Relaxed structures from a DFT study of interstitial Cu in Al2O3 (R-3c)

They can include metastable forms, forms that only their symmetry keeps from distorting, and reference structures, such as a clean host or a free molecule. Many lattices were held, and may come from another functional. Learned potentials proposed many of the starting structures, and made any amorphous part.

A supercell with the defect (76 Al, 1 Cu and 114 O atoms, charge +2, net moment 1 μB), relaxed in HSE06:
191
Lattice="4.7596 10.9917 -4.3321 7.1393 -9.6178 -4.3321 -11.8989 -1.374 -4.3321" pbc="T T T"
Al 0.001 0.002 -11.07
Al 0.005 -2.743 -10.597
Al -2.373 1.38 -10.588
Al 2.374 1.379 -10.586
O 1.646 -2.86 -9.751
O -3.16 -2.804 -9.752
O 4.019 -1.256 -9.753
O 6.208 0.011 -9.775
O 1.645 2.869 -9.751
O -0.929 4.116 -9.752
O -3.103 5.386 -9.759
O -3.112 -5.36 -9.747
O -0.942 -4.112 -9.748
O -0.719 -1.26 -9.747
O -3.32 -0.009 -9.731
O 1.458 0.004 -9.745
O -0.731 1.259 -9.741
O 4.027 1.267 -9.745
O -3.111 2.859 -9.748
Al 7.137 -1.375 -9.063
Al -4.766 -5.574 -8.94
Al 0.014 -5.505 -8.908
Al 2.374 -1.376 -8.91
Al -2.32 -1.318 -8.89
Al -0.002 2.748 -8.901
Al -4.757 2.768 -8.907
Al 4.758 2.754 -8.907
Al -2.394 6.861 -8.892
Cu -4.76 -2.748 -8.664
Al -4.762 -8.264 -8.421
Al -2.312 -4.146 -8.416
Al 2.372 -4.125 -8.431
Al 0.023 0.014 -8.418
Al 4.74 0.009 -8.443
Al 9.533 0.009 -8.437
Al -4.753 0.079 -8.389
Al -2.383 4.12 -8.421
Al 2.381 4.115 -8.422
Al -4.766 8.248 -8.42
O 5.659 -1.404 -7.656
O -3.838 -9.617 -7.576
O -6.408 -8.354 -7.58
O -1.656 -8.353 -7.579
O 0.727 -6.755 -7.583
O -4.033 -6.736 -7.591
O -6.199 -5.486 -7.597
O -1.455 -5.505 -7.579
O 3.298 -5.495 -7.583
O -4.008 -4.164 -7.565
O 0.717 -4.233 -7.59
O 5.486 -4.242 -7.6
O -6.359 -2.691 -7.577
O -1.668 -2.621 -7.585
O 3.096 -2.639 -7.585
O 7.899 -2.645 -7.649
O 0.921 -1.372 -7.58
O 10.423 -1.373 -7.57
O -6.407 -0.135 -7.582
O -1.644 -0.103 -7.575
O 3.111 -0.117 -7.573
O 7.851 -0.096 -7.635
O -4.018 1.512 -7.571
O 0.735 1.49 -7.578
O 5.495 1.468 -7.57
O 10.242 1.484 -7.569
O -6.212 2.742 -7.589
O 3.308 2.744 -7.583
O -1.453 2.752 -7.581
O 8.068 2.754 -7.577
O -4.035 4.019 -7.587
O 0.73 4.008 -7.589
O 5.494 4.001 -7.578
O -6.421 5.608 -7.581
O -1.659 5.605 -7.585
O 3.112 5.603 -7.584
O -3.842 6.873 -7.587
O 0.932 6.859 -7.554
O -6.417 8.131 -7.582
O -1.664 8.132 -7.556
O -4.034 9.735 -7.586
O -3.855 -1.314 -7.489
Al 4.729 -2.776 -6.774
Al 9.543 -2.781 -6.771
Al 7.153 1.4 -6.757
Al -7.146 -6.875 -6.74
Al -2.378 -6.874 -6.732
Al 2.374 -6.865 -6.74
Al 0.006 -2.747 -6.737
Al -7.139 1.386 -6.737
Al -2.369 1.394 -6.724
Al 2.381 1.375 -6.74
Al -4.766 5.498 -6.744
Al -0.007 5.474 -6.746
Al 4.765 5.491 -6.743
Al -2.395 9.635 -6.744
Al 7.12 -1.4 -6.581
Al -4.74 -2.722 -6.415
Al 2.386 -9.596 -6.25
Al -0.001 -5.497 -6.256
Al 4.749 -5.516 -6.273
Al 2.374 -1.375 -6.26
Al -9.519 2.736 -6.26
Al 0.006 2.743 -6.256
Al -4.757 2.756 -6.255
Al 4.758 2.753 -6.264
Al -2.403 6.866 -6.257
Al 2.395 6.852 -6.253
Al 7.139 6.868 -6.259
Al -4.773 -5.522 -6.24
Al -7.163 -1.341 -6.226
Al -2.349 -1.346 -6.223
O 6.234 -2.807 -5.508
O 4.039 -9.727 -5.411
O 1.649 -8.129 -5.408
O 6.415 -8.14 -5.41
O -0.928 -6.866 -5.414
O 3.833 -6.873 -5.416
O -3.115 -5.59 -5.427
O 1.645 -5.612 -5.418
O 6.397 -5.634 -5.426
O -5.471 -4.025 -5.361
O -0.731 -4.006 -5.423
O 4.024 -4.019 -5.422
O 1.459 -2.75 -5.417
O -8.043 -2.749 -5.426
O -10.237 -1.486 -5.415
O -0.716 -1.483 -5.411
O 4.048 -1.501 -5.411
O 6.388 0.042 -5.432
O -7.875 0.127 -5.413
O -3.106 0.121 -5.396
O 1.662 0.111 -5.407
O -10.446 1.38 -5.407
O -5.684 1.375 -5.423
O -0.918 1.373 -5.413
O 3.834 1.383 -5.418
O -7.871 2.642 -5.417
O -3.108 2.639 -5.414
O 1.653 2.633 -5.413
O 6.413 2.614 -5.406
O -5.493 4.236 -5.421
O -0.728 4.228 -5.42
O 4.036 4.231 -5.418
O -3.311 5.496 -5.417
O 1.459 5.482 -5.418
O 6.218 5.495 -5.42
O -0.733 6.744 -5.446
O 4.034 6.753 -5.41
O 1.664 8.356 -5.441
O 6.417 8.356 -5.414
O 3.842 9.615 -5.41
O -3.28 -2.717 -5.341
O -5.519 -1.476 -5.348
Al 4.762 -8.241 -4.575
Al -2.36 -4.13 -4.554
Al 2.357 -4.136 -4.578
Al -9.524 0.005 -4.566
Al 0.008 0.003 -4.566
Al 4.692 0.024 -4.581
Al -2.385 4.12 -4.581
Al 2.386 4.115 -4.579
Al 4.766 8.239 -4.576
Al -4.759 0.029 -4.549
Al 2.382 -6.869 -4.095
Al 4.699 -2.804 -4.107
Al 0.006 -2.746 -4.086
Al -7.145 1.381 -4.086
Al -2.374 1.376 -4.083
Al 2.366 1.383 -4.088
Al 0 5.467 -4.116
Al 4.765 5.491 -4.099
Al -4.758 -2.747 -3.933
O 3.111 -5.381 -3.256
O 0.922 -4.126 -3.252
O -1.652 2.857 -3.25
O 3.116 5.369 -3.252
O -1.639 -2.865 -3.244
O 3.099 -2.862 -3.249
O 0.734 -1.261 -3.246
O -4.026 -1.248 -3.218
O -6.219 0.013 -3.246
O -1.449 0.001 -3.247
O 3.322 -0.01 -3.249
O -4.031 1.268 -3.244
O 0.733 1.26 -3.244
O 3.111 2.853 -3.248
O 0.924 4.121 -3.242
Al -2.357 -1.37 -2.408
Al 2.375 -1.379 -2.399
Al -0.003 2.74 -2.409
Al 0.007 -0.002 -1.92
